Relaxed structures from a DFT study of SiFN(CH3)2 adsorbed on Si-terminated C49-TiSi2(021) (axes a < c < b)

They can include metastable forms and reference structures, such as a clean host or a free molecule. Learned potentials proposed many of the starting structures, and made any amorphous part.

A slab (C2FH6NSi61Ti30), relaxed in rev-vdW-DF2 with the first 50 atoms held:
101
Lattice="11.7086 0 0 -1.6479 11.592 0 0 0 25" pbc="T T F"
Si 1.822 2.099 6
Si 10.859 4.418 6
Si 8.188 6.736 6
Si 5.517 9.055 6
Si 2.845 11.373 6
Si 8.806 2.053 6.371
Si 6.135 4.371 6.371
Si 3.464 6.689 6.371
Si 0.793 9.008 6.371
Si 9.83 11.326 6.371
Ti 7.108 0.096 7.026
Ti 4.437 2.414 7.026
Ti 1.766 4.732 7.026
Ti -0.906 7.051 7.026
Ti 8.132 9.369 7.026
Ti 11.299 2.226 7.299
Ti 8.627 4.544 7.299
Ti 5.956 6.863 7.299
Ti 3.285 9.181 7.299
Ti 0.614 11.499 7.299
Si 9.6 0.269 7.954
Si 6.929 2.587 7.954
Si 4.258 4.906 7.954
Si 1.586 7.224 7.954
Si -1.085 9.543 7.954
Si 4.876 0.222 8.325
Si 2.205 2.541 8.325
Si -0.466 4.859 8.325
Si 8.571 7.177 8.325
Si 5.9 9.496 8.325
Si 0.732 0.844 9.162
Si 9.77 3.162 9.162
Si 7.098 5.481 9.162
Si 4.427 7.799 9.162
Si 1.756 10.117 9.162
Si 7.717 0.797 9.533
Si 5.045 3.115 9.533
Si 2.374 5.434 9.533
Si -0.297 7.752 9.533
Si 8.74 10.07 9.533
Ti 3.347 1.158 10.188
Ti 0.676 3.477 10.188
Ti 9.713 5.795 10.188
Ti 7.042 8.114 10.188
Ti 4.371 10.432 10.188
Ti 10.209 0.97 10.46
Ti 7.538 3.289 10.46
Ti 4.866 5.607 10.46
Ti 2.195 7.926 10.46
Ti -0.476 10.244 10.46
Si 5.845 1.335 11.133
Si 3.185 3.654 11.128
Si 9.541 8.294 11.129
Si 6.864 10.614 11.128
Si 0.488 5.967 11.157
Si 1.153 1.314 11.502
Si 10.159 3.613 11.491
Si 7.5 5.967 11.498
Si 4.847 8.283 11.516
Si 2.176 10.598 11.513
Si 6.048 4.261 12.324
Si 3.38 6.585 12.32
Si 0.701 8.908 12.317
Si 9.738 11.215 12.32
Si 8.725 1.98 12.423
Si 3.936 1.82 12.806
Si 1.326 4.136 12.806
Si 10.283 6.514 12.839
Si 7.621 8.792 12.777
Si 4.956 11.095 12.795
Ti 11.291 2.167 13.298
Ti 8.576 4.553 13.336
Ti 5.916 6.814 13.342
Ti 3.241 9.135 13.337
Ti 0.57 11.448 13.333
Ti 6.46 2.029 13.584
Ti 3.809 4.367 13.616
Ti 1.141 6.705 13.575
Ti 10.147 9.018 13.609
Ti 7.484 11.315 13.585
Si 4.803 0.123 14.349
Si 2.142 2.419 14.344
Si -0.556 4.685 14.258
Si 8.423 7.126 14.361
Si 5.844 9.397 14.35
Si 6.252 4.454 14.642
Si 3.545 6.793 14.635
Si 0.878 9.102 14.629
Si 9.909 11.432 14.637
Si 8.936 2.019 14.827
Si 9.045 4.163 15.76
N 10.832 4.617 16.197
H 10.366 6.697 16.317
H -0.188 2.628 16.509
C -0.767 5.942 16.87
H 0.29 6.249 16.901
C -0.099 3.617 16.974
H 0.963 3.908 16.995
F 8.347 4.413 17.209
H 10.546 5.864 17.894
H -0.493 3.579 18.002

A slab (C2FH6NSi61Ti30), relaxed in rev-vdW-DF2 with the first 50 atoms held:
101
Lattice="11.7086 0 0 -1.6479 11.592 0 0 0 25" pbc="T T F"
Si 1.822 2.099 6
Si 10.859 4.418 6
Si 8.188 6.736 6
Si 5.517 9.055 6
Si 2.845 11.373 6
Si 8.806 2.053 6.371
Si 6.135 4.371 6.371
Si 3.464 6.689 6.371
Si 0.793 9.008 6.371
Si 9.83 11.326 6.371
Ti 7.108 0.096 7.026
Ti 4.437 2.414 7.026
Ti 1.766 4.732 7.026
Ti -0.906 7.051 7.026
Ti 8.132 9.369 7.026
Ti 11.299 2.226 7.299
Ti 8.627 4.544 7.299
Ti 5.956 6.863 7.299
Ti 3.285 9.181 7.299
Ti 0.614 11.499 7.299
Si 9.6 0.269 7.954
Si 6.929 2.587 7.954
Si 4.258 4.906 7.954
Si 1.586 7.224 7.954
Si -1.085 9.543 7.954
Si 4.876 0.222 8.325
Si 2.205 2.541 8.325
Si -0.466 4.859 8.325
Si 8.571 7.177 8.325
Si 5.9 9.496 8.325
Si 0.732 0.844 9.162
Si 9.77 3.162 9.162
Si 7.098 5.481 9.162
Si 4.427 7.799 9.162
Si 1.756 10.117 9.162
Si 7.717 0.797 9.533
Si 5.045 3.115 9.533
Si 2.374 5.434 9.533
Si -0.297 7.752 9.533
Si 8.74 10.07 9.533
Ti 3.347 1.158 10.188
Ti 0.676 3.477 10.188
Ti 9.713 5.795 10.188
Ti 7.042 8.114 10.188
Ti 4.371 10.432 10.188
Ti 10.209 0.97 10.46
Ti 7.538 3.289 10.46
Ti 4.866 5.607 10.46
Ti 2.195 7.926 10.46
Ti -0.476 10.244 10.46
Si 5.848 1.331 11.135
Si 3.17 3.663 11.13
Si 0.5 5.97 11.134
Si 9.551 8.286 11.13
Si 6.861 10.611 11.152
Si 1.15 1.323 11.515
Si 10.185 3.641 11.514
Si 7.507 5.955 11.511
Si 4.82 8.268 11.51
Si 2.166 10.59 11.514
Si 8.713 1.945 12.319
Si 6.037 4.257 12.324
Si 3.362 6.58 12.315
Si 0.699 8.897 12.339
Si 9.742 11.218 12.324
Si 3.924 1.848 12.778
Si 1.257 4.137 12.811
Si 10.292 6.451 12.819
Si 7.658 8.763 12.781
Si 4.949 11.089 12.832
Ti 11.25 2.172 13.332
Ti 8.577 4.485 13.333
Ti 5.915 6.809 13.313
Ti 0.574 11.454 13.345
Ti 3.209 9.135 13.378
Ti 6.458 2.042 13.616
Ti 3.783 4.399 13.613
Ti 1.132 6.663 13.587
Ti 10.162 8.999 13.621
Ti 7.502 11.333 13.607
Si 4.742 0.174 14.347
Si 2.145 2.443 14.359
Si -0.539 4.752 14.358
Si 8.477 7.072 14.352
Si 5.907 9.373 14.384
Si 8.889 2.144 14.631
Si 6.21 4.468 14.635
Si 9.921 11.424 14.638
Si 3.538 6.765 14.724
Si 0.892 9.089 14.659
Si 3.994 9.206 15.757
H 6.036 7.129 16.526
N 3.943 7.497 16.533
H 1.862 7.671 16.959
F 3.834 10.096 17.111
C 5.174 7 17.193
H 5.057 5.93 17.429
C 2.782 7.32 17.446
H 2.666 6.251 17.681
H 5.347 7.565 18.123
H 2.945 7.893 18.371

A slab (C2FH6NSi61Ti30), relaxed in rev-vdW-DF2 with the first 50 atoms held:
101
Lattice="11.7086 0 0 -1.6479 11.592 0 0 0 25" pbc="T T F"
Si 1.822 2.099 6
Si 10.859 4.418 6
Si 8.188 6.736 6
Si 5.517 9.055 6
Si 2.845 11.373 6
Si 8.806 2.053 6.371
Si 6.135 4.371 6.371
Si 3.464 6.689 6.371
Si 0.793 9.008 6.371
Si 9.83 11.326 6.371
Ti 7.108 0.096 7.026
Ti 4.437 2.414 7.026
Ti 1.766 4.732 7.026
Ti -0.906 7.051 7.026
Ti 8.132 9.369 7.026
Ti 11.299 2.226 7.299
Ti 8.627 4.544 7.299
Ti 5.956 6.863 7.299
Ti 3.285 9.181 7.299
Ti 0.614 11.499 7.299
Si 9.6 0.269 7.954
Si 6.929 2.587 7.954
Si 4.258 4.906 7.954
Si 1.586 7.224 7.954
Si -1.085 9.543 7.954
Si 4.876 0.222 8.325
Si 2.205 2.541 8.325
Si -0.466 4.859 8.325
Si 8.571 7.177 8.325
Si 5.9 9.496 8.325
Si 0.732 0.844 9.162
Si 9.77 3.162 9.162
Si 7.098 5.481 9.162
Si 4.427 7.799 9.162
Si 1.756 10.117 9.162
Si 7.717 0.797 9.533
Si 5.045 3.115 9.533
Si 2.374 5.434 9.533
Si -0.297 7.752 9.533
Si 8.74 10.07 9.533
Ti 3.347 1.158 10.188
Ti 0.676 3.477 10.188
Ti 9.713 5.795 10.188
Ti 7.042 8.114 10.188
Ti 4.371 10.432 10.188
Ti 10.209 0.97 10.46
Ti 7.538 3.289 10.46
Ti 4.866 5.607 10.46
Ti 2.195 7.926 10.46
Ti -0.476 10.244 10.46
Si 5.841 1.334 11.125
Si 3.182 3.654 11.134
Si 0.5 5.974 11.137
Si 9.54 8.29 11.137
Si 6.865 10.612 11.137
Si 1.147 1.324 11.517
Si 10.192 3.637 11.515
Si 7.5 5.962 11.503
Si 4.845 8.273 11.521
Si 2.173 10.595 11.516
Si 6.044 4.258 12.3
Si 3.378 6.576 12.334
Si 0.698 8.9 12.323
Si 9.732 11.223 12.328
Si 8.729 1.99 12.412
Si 3.916 1.819 12.808
Si 1.289 4.141 12.783
Si 10.304 6.474 12.811
Si 7.614 8.785 12.791
Si 4.944 11.09 12.803
Ti 8.593 4.537 13.335
Ti 5.922 6.798 13.348
Ti 3.231 9.122 13.337
Ti 0.563 11.439 13.333
Ti 11.278 2.185 13.354
Ti 6.431 2.047 13.543
Ti 3.841 4.354 13.616
Ti 1.128 6.685 13.614
Ti 10.148 9.007 13.625
Ti 7.468 11.322 13.599
Si 4.793 0.13 14.35
Si -0.496 4.745 14.331
Si 8.465 7.096 14.342
Si 2.128 2.461 14.364
Si 5.824 9.387 14.354
Si 3.557 6.779 14.65
Si 0.871 9.101 14.635
Si 9.909 11.419 14.644
Si 6.234 4.392 14.713
Si 8.859 2.046 14.811
Si 8.7 4.189 15.808
N 6.975 4.382 16.555
H 7.182 6.495 16.728
H 6.548 2.31 16.782
F 9.585 4.498 17.139
C 6.793 5.648 17.311
C 6.451 3.243 17.352
H 5.72 5.809 17.498
H 5.384 3.411 17.571
H 7.014 3.16 18.295
H 7.333 5.592 18.268

A slab (C2FH6NSi61Ti30), relaxed in rev-vdW-DF2 with the first 50 atoms held:
101
Lattice="11.7086 0 0 -1.6479 11.592 0 0 0 25" pbc="T T F"
Si 1.822 2.099 6
Si 10.859 4.418 6
Si 8.188 6.736 6
Si 5.517 9.055 6
Si 2.845 11.373 6
Si 8.806 2.053 6.371
Si 6.135 4.371 6.371
Si 3.464 6.689 6.371
Si 0.793 9.008 6.371
Si 9.83 11.326 6.371
Ti 7.108 0.096 7.026
Ti 4.437 2.414 7.026
Ti 1.766 4.732 7.026
Ti -0.906 7.051 7.026
Ti 8.132 9.369 7.026
Ti 11.299 2.226 7.299
Ti 8.627 4.544 7.299
Ti 5.956 6.863 7.299
Ti 3.285 9.181 7.299
Ti 0.614 11.499 7.299
Si 9.6 0.269 7.954
Si 6.929 2.587 7.954
Si 4.258 4.906 7.954
Si 1.586 7.224 7.954
Si -1.085 9.543 7.954
Si 4.876 0.222 8.325
Si 2.205 2.541 8.325
Si -0.466 4.859 8.325
Si 8.571 7.177 8.325
Si 5.9 9.496 8.325
Si 0.732 0.844 9.162
Si 9.77 3.162 9.162
Si 7.098 5.481 9.162
Si 4.427 7.799 9.162
Si 1.756 10.117 9.162
Si 7.717 0.797 9.533
Si 5.045 3.115 9.533
Si 2.374 5.434 9.533
Si -0.297 7.752 9.533
Si 8.74 10.07 9.533
Ti 3.347 1.158 10.188
Ti 0.676 3.477 10.188
Ti 9.713 5.795 10.188
Ti 7.042 8.114 10.188
Ti 4.371 10.432 10.188
Ti 10.209 0.97 10.46
Ti 7.538 3.289 10.46
Ti 4.866 5.607 10.46
Ti 2.195 7.926 10.46
Ti -0.476 10.244 10.46
Si 5.84 1.349 11.123
Si 3.173 3.656 11.132
Si 0.502 5.973 11.124
Si 9.545 8.293 11.126
Si 6.865 10.607 11.15
Si 1.153 1.326 11.517
Si 10.19 3.646 11.516
Si 7.517 5.957 11.512
Si 4.835 8.262 11.51
Si 2.167 10.608 11.509
Si 8.716 1.956 12.321
Si 6.041 4.262 12.311
Si 0.702 8.906 12.314
Si 9.747 11.222 12.322
Si 3.392 6.605 12.397
Si 3.921 1.824 12.805
Si 1.255 4.146 12.788
Si 10.293 6.456 12.792
Si 7.652 8.756 12.815
Si 4.919 11.132 12.799
Ti 11.257 2.18 13.339
Ti 8.574 4.491 13.34
Ti 5.944 6.792 13.333
Ti 3.222 9.154 13.306
Ti 0.572 11.44 13.345
Ti 6.454 2.05 13.608
Ti 3.78 4.363 13.592
Ti 1.105 6.677 13.572
Ti 10.166 8.993 13.606
Ti 7.509 11.354 13.591
Si 8.529 7.043 14.348
Si 5.846 9.477 14.277
Si 4.765 0.148 14.363
Si 2.124 2.456 14.355
Si -0.542 4.771 14.352
Si 8.888 2.154 14.636
Si 6.191 4.46 14.624
Si 0.888 9.071 14.634
Si 9.921 11.418 14.637
Si 3.434 6.716 14.775
Si 4.72 8.294 15.944
H 7.313 9.037 16.82
N 5.899 7.468 16.903
F 3.811 9.249 16.903
H 4.707 5.747 17.202
H 7.956 7.469 17.376
C 7.083 8.145 17.42
H 6.435 5.555 17.611
C 5.579 6.253 17.641
H 6.939 8.456 18.471
H 5.356 6.472 18.702

A slab (C2FH6NSi61Ti30), relaxed in rev-vdW-DF2 with the first 50 atoms held:
101
Lattice="11.7086 0 0 -1.6479 11.592 0 0 0 25" pbc="T T F"
Si 1.822 2.099 6
Si 10.859 4.418 6
Si 8.188 6.736 6
Si 5.517 9.055 6
Si 2.845 11.373 6
Si 8.806 2.053 6.371
Si 6.135 4.371 6.371
Si 3.464 6.689 6.371
Si 0.793 9.008 6.371
Si 9.83 11.326 6.371
Ti 7.108 0.096 7.026
Ti 4.437 2.414 7.026
Ti 1.766 4.732 7.026
Ti -0.906 7.051 7.026
Ti 8.132 9.369 7.026
Ti 11.299 2.226 7.299
Ti 8.627 4.544 7.299
Ti 5.956 6.863 7.299
Ti 3.285 9.181 7.299
Ti 0.614 11.499 7.299
Si 9.6 0.269 7.954
Si 6.929 2.587 7.954
Si 4.258 4.906 7.954
Si 1.586 7.224 7.954
Si -1.085 9.543 7.954
Si 4.876 0.222 8.325
Si 2.205 2.541 8.325
Si -0.466 4.859 8.325
Si 8.571 7.177 8.325
Si 5.9 9.496 8.325
Si 0.732 0.844 9.162
Si 9.77 3.162 9.162
Si 7.098 5.481 9.162
Si 4.427 7.799 9.162
Si 1.756 10.117 9.162
Si 7.717 0.797 9.533
Si 5.045 3.115 9.533
Si 2.374 5.434 9.533
Si -0.297 7.752 9.533
Si 8.74 10.07 9.533
Ti 3.347 1.158 10.188
Ti 0.676 3.477 10.188
Ti 9.713 5.795 10.188
Ti 7.042 8.114 10.188
Ti 4.371 10.432 10.188
Ti 10.209 0.97 10.46
Ti 7.538 3.289 10.46
Ti 4.866 5.607 10.46
Ti 2.195 7.926 10.46
Ti -0.476 10.244 10.46
Si 5.844 1.336 11.136
Si 3.172 3.655 11.136
Si 0.5 5.974 11.136
Si 9.544 8.292 11.136
Si 6.866 10.617 11.136
Si 1.153 1.328 11.512
Si 10.18 3.64 11.513
Si 7.496 5.93 11.488
Si 4.816 8.256 11.488
Si 2.171 10.591 11.512
Si 8.716 1.943 12.322
Si 6.038 4.248 12.323
Si 3.355 6.576 12.323
Si 0.696 8.902 12.322
Si 9.745 11.228 12.314
Si 3.929 1.826 12.816
Si 1.254 4.147 12.816
Si 10.323 6.47 12.821
Si 7.623 8.784 12.76
Si 4.952 11.131 12.821
Ti 11.258 2.179 13.332
Ti 8.583 4.498 13.349
Ti 5.89 6.786 13.28
Ti 3.245 9.13 13.35
Ti 0.573 11.452 13.332
Ti 6.47 2.047 13.616
Ti 3.797 4.375 13.62
Ti 1.116 6.694 13.616
Ti 10.156 9.027 13.587
Ti 7.508 11.325 13.587
Si 8.412 7.034 14.313
Si 5.78 9.318 14.312
Si 4.798 0.127 14.369
Si 2.127 2.451 14.364
Si -0.55 4.768 14.369
Si 8.898 2.15 14.634
Si 6.233 4.476 14.637
Si 3.554 6.801 14.637
Si 0.876 9.112 14.635
Si 9.924 11.434 14.626
Si 7.17 8.261 15.944
F 6.279 7.234 16.849
N 8.055 9.285 16.995
H 6.564 10.78 17.045
H 9.747 8.021 17.053
H 10.095 9.758 17.28
H 8.233 11.371 17.277
C 9.373 8.949 17.51
C 7.534 10.542 17.506
H 9.351 8.812 18.606
H 7.397 10.503 18.602
